Relaxed structures: Fm-3m TaN(100) on I4/mcm Mo2B(101)

8 cells of TaN(100) on 4 of Mo2B(101), with [001] along [1-1-1]; the film is strained by +4.6% and +0.2% in the plane and −0.7% along its normal. The learned potential PET-MAD placed the film on the substrate, for up to three pairs of terminations. DFT then relaxed up to 6 Å on each side of the interface, with the rest of the substrate held and the rest of the film rigid, and the same atoms of each slab alone.

The interface (28 B, 56 Mo, 48 N and 48 Ta atoms), relaxed in r2SCAN+rVV10:
180
Lattice="4.578 0 0 0.3574 17.6345 0 0 0 38.4" pbc="T T F"
Mo 2.286 3.886 7.146
Mo 3.52 8.294 7.146
Mo 4.754 12.703 7.146
Mo 1.41 17.112 7.146
B 2.04 1.581 7.448
B 3.274 5.99 7.448
B 4.507 10.398 7.448
B 1.163 14.807 7.448
Mo 4.419 2.227 7.583
Mo 1.075 6.636 7.583
Mo 2.309 11.044 7.583
Mo 3.542 15.453 7.583
Mo 3.296 0.136 8.763
Mo 4.53 4.545 8.763
Mo 1.186 8.953 8.763
Mo 2.42 13.362 8.763
B 1.059 0.849 8.968
B 2.293 5.257 8.968
B 3.527 9.666 8.968
B 4.761 14.075 8.968
Mo 2.13 2.866 9.396
Mo 3.364 7.274 9.396
Mo 4.598 11.683 9.396
Mo 1.254 16.091 9.396
Mo 4.38 2.125 10.565
Mo 1.036 6.533 10.565
Mo 2.27 10.942 10.565
Mo 3.504 15.351 10.565
B 0.898 4.168 10.945
B 2.132 8.577 10.945
B 3.366 12.985 10.945
B 4.6 17.394 10.945
Mo 1.999 0.372 11.155
Mo 3.233 4.781 11.155
Mo 4.467 9.19 11.155
Mo 1.123 13.598 11.155
Mo 2.03 2.719 12.378
Mo 3.263 7.127 12.378
Mo 4.497 11.536 12.378
Mo 1.153 15.945 12.378
B 4.319 3.276 12.667
B 0.974 7.684 12.667
B 2.208 12.093 12.667
B 3.442 16.502 12.667
Mo 4.238 0.921 12.957
Mo 0.894 5.33 12.957
Mo 2.128 9.739 12.957
Mo 3.362 14.147 12.957
Mo 4.355 9.059 14.144
Mo 1.966 0.317 14.218
Mo 3.13 4.708 14.215
Mo 1.103 13.548 14.196
B 3.143 2.389 14.432
B 2.325 15.621 14.426
B 4.293 6.772 14.454
B 0.93 11.118 14.474
Mo 3.249 11.724 14.708
Mo 0.828 2.92 14.79
Mo 1.979 7.269 14.782
Mo 4.615 16.149 14.791
Mo 4.189 0.883 15.943
Mo 1.965 9.602 15.938
Mo 3.421 14.106 15.917
Mo 0.646 5.276 15.962
B 4.364 10.255 16.026
B 1.82 1.425 16.417
B 2.818 5.83 16.437
B 1.115 14.629 16.411
Mo 0.935 12.266 16.488
Mo 3.017 3.44 16.595
Mo 4.045 7.862 16.627
Mo 2.366 16.675 16.584
Mo 3.033 11.497 17.591
B 0.842 0.675 17.799
B 1.786 5.001 17.849
B 4.835 13.875 17.89
Mo 4.824 16.159 18.04
Mo 0.765 2.95 18.103
Mo 1.646 7.282 18.1
B 2.674 9.252 18.059
Mo 0.304 9.9 18.199
Mo 3.052 1.034 18.334
Mo 3.969 5.45 18.333
Mo 2.531 14.204 18.284
Ta 3.753 7.754 19.933
Ta 3.222 3.273 20.131
Ta 0.881 0.811 20.156
Ta 1.439 5.292 20.217
Ta 3.586 12.044 20.175
Ta 0.857 14.185 20.192
N 0.809 16.363 20.24
Ta 3.116 16.396 20.246
N 0.93 3.07 20.29
N 1.53 7.561 20.285
N 4.111 9.835 20.305
Ta 1.806 9.932 20.265
N 3.177 1.016 20.394
N 3.74 5.507 20.374
N 3.168 14.205 20.372
N 1.251 12.044 20.484
N 3.442 3.247 22.347
N 3.826 7.661 22.264
N 0.691 0.927 22.381
N 1.165 5.367 22.41
Ta 3.42 5.53 22.421
Ta 3.569 9.833 22.358
N 3.693 12.031 22.403
N 0.993 14.2 22.408
Ta 1.264 16.357 22.429
N 3.566 16.419 22.402
Ta 3.033 1.034 22.468
Ta 1.157 3.069 22.451
Ta 1.521 7.594 22.465
N 1.268 9.801 22.457
Ta 1.421 12.028 22.537
Ta 3.286 14.2 22.514
N 3.667 5.457 24.543
Ta 3.398 7.681 24.529
N 3.801 9.832 24.507
N 0.877 16.39 24.541
Ta 1.099 0.873 24.574
N 3.398 1.038 24.577
N 0.842 3.11 24.556
Ta 3.165 3.289 24.552
Ta 1.344 5.303 24.607
N 1.071 7.561 24.571
Ta 1.449 9.804 24.637
N 0.985 12.004 24.607
Ta 3.35 12.003 24.594
Ta 1.38 14.221 24.599
N 3.763 14.211 24.59
Ta 3.312 16.425 24.586
Ta 3.177 0.955 26.677
Ta 0.933 3.16 26.677
Ta 3.266 5.364 26.677
Ta 1.022 7.568 26.677
Ta 3.356 9.773 26.677
Ta 1.111 11.977 26.677
Ta 3.445 14.181 26.677
Ta 1.201 16.386 26.677
N 0.857 0.952 26.775
N 3.191 3.156 26.775
N 0.947 5.361 26.775
N 3.28 7.565 26.775
N 1.036 9.769 26.775
N 3.37 11.973 26.775
N 1.125 14.178 26.775
N 3.459 16.382 26.775
N 3.424 1.023 28.829
N 1.18 3.227 28.829
N 3.513 5.431 28.829
N 1.269 7.636 28.829
N 3.603 9.84 28.829
N 1.358 12.044 28.829
N 3.692 14.249 28.829
N 1.448 16.453 28.829
Ta 1.126 1.018 28.997
Ta 3.46 3.222 28.997
Ta 1.216 5.426 28.997
Ta 3.549 7.631 28.997
Ta 1.305 9.835 28.997
Ta 3.639 12.039 28.997
Ta 1.394 14.244 28.997
Ta 3.728 16.448 28.997
Ta 3.156 0.958 30.924
Ta 0.912 3.163 30.924
Ta 3.245 5.367 30.924
Ta 1.001 7.571 30.924
Ta 3.335 9.775 30.924
Ta 1.09 11.98 30.924
Ta 3.424 14.184 30.924
Ta 1.18 16.389 30.924
N 0.891 0.961 31.243
N 3.225 3.165 31.243
N 0.981 5.369 31.243
N 3.314 7.573 31.243
N 1.07 9.778 31.243
N 3.404 11.982 31.243
N 1.159 14.186 31.243
N 3.493 16.391 31.243

The strained slab of Fm-3m TaN(100) alone (48 N and 48 Ta atoms), relaxed in r2SCAN+rVV10:
96
Lattice="4.578 0 0 0.3574 17.6345 0 0 0 25.6" pbc="T T F"
N 1.066 3.15 7.229
N 3.531 5.386 7.248
N 1.157 7.558 7.232
N 1.245 11.966 7.23
N 3.71 14.203 7.248
N 1.336 16.376 7.233
N 3.44 0.977 7.251
N 3.619 9.795 7.251
Ta 1.169 0.945 7.514
Ta 3.286 3.182 7.518
Ta 1.259 5.351 7.513
Ta 3.375 7.587 7.518
Ta 1.347 9.761 7.513
Ta 3.464 11.999 7.518
Ta 1.438 14.167 7.513
Ta 3.555 16.404 7.519
N 0.888 0.935 9.546
Ta 3.248 1.034 9.517
Ta 1.282 3.114 9.494
N 3.658 3.225 9.537
N 0.979 5.344 9.546
Ta 3.338 5.443 9.515
Ta 1.372 7.524 9.495
N 3.749 7.634 9.537
N 1.067 9.752 9.546
Ta 3.427 9.851 9.517
Ta 1.461 11.931 9.494
N 3.836 12.042 9.537
N 1.157 14.162 9.546
Ta 3.517 14.261 9.515
Ta 1.551 16.341 9.496
N 3.928 16.451 9.538
Ta 1.269 0.945 11.735
N 3.584 1.078 11.659
N 1.004 3.168 11.655
Ta 3.303 3.296 11.697
Ta 1.359 5.355 11.736
N 3.675 5.486 11.658
N 1.092 7.578 11.655
Ta 3.392 7.702 11.697
Ta 1.448 9.765 11.735
N 3.765 9.894 11.659
N 1.18 11.987 11.655
Ta 3.48 12.11 11.697
Ta 1.537 14.172 11.735
N 3.852 14.302 11.658
N 1.269 16.394 11.655
Ta 3.57 16.519 11.697
Ta 3.195 0.921 13.792
Ta 0.951 3.126 13.792
Ta 3.285 5.33 13.792
Ta 1.04 7.534 13.792
Ta 3.374 9.739 13.792
Ta 1.13 11.943 13.792
Ta 3.463 14.147 13.792
Ta 1.219 16.352 13.792
N 0.875 0.918 13.89
N 3.209 3.122 13.89
N 0.965 5.326 13.89
N 3.298 7.531 13.89
N 1.054 9.735 13.89
N 3.388 11.939 13.89
N 1.143 14.144 13.89
N 3.477 16.348 13.89
N 3.442 0.989 15.945
N 1.198 3.193 15.945
N 3.531 5.397 15.945
N 1.287 7.602 15.945
N 3.621 9.806 15.945
N 1.376 12.01 15.945
N 3.71 14.215 15.945
N 1.466 16.419 15.945
Ta 1.144 0.984 16.112
Ta 3.478 3.188 16.112
Ta 1.234 5.392 16.112
Ta 3.567 7.597 16.112
Ta 1.323 9.801 16.112
Ta 3.657 12.005 16.112
Ta 1.413 14.21 16.112
Ta 3.746 16.414 16.112
Ta 3.174 0.924 18.04
Ta 0.93 3.129 18.04
Ta 3.263 5.333 18.04
Ta 1.019 7.537 18.04
Ta 3.353 9.741 18.04
Ta 1.108 11.946 18.04
Ta 3.442 14.15 18.04
Ta 1.198 16.354 18.04
N 0.909 0.926 18.359
N 3.243 3.131 18.359
N 0.999 5.335 18.359
N 3.333 7.539 18.359
N 1.088 9.744 18.359
N 3.422 11.948 18.359
N 1.177 14.152 18.359
N 3.511 16.357 18.359
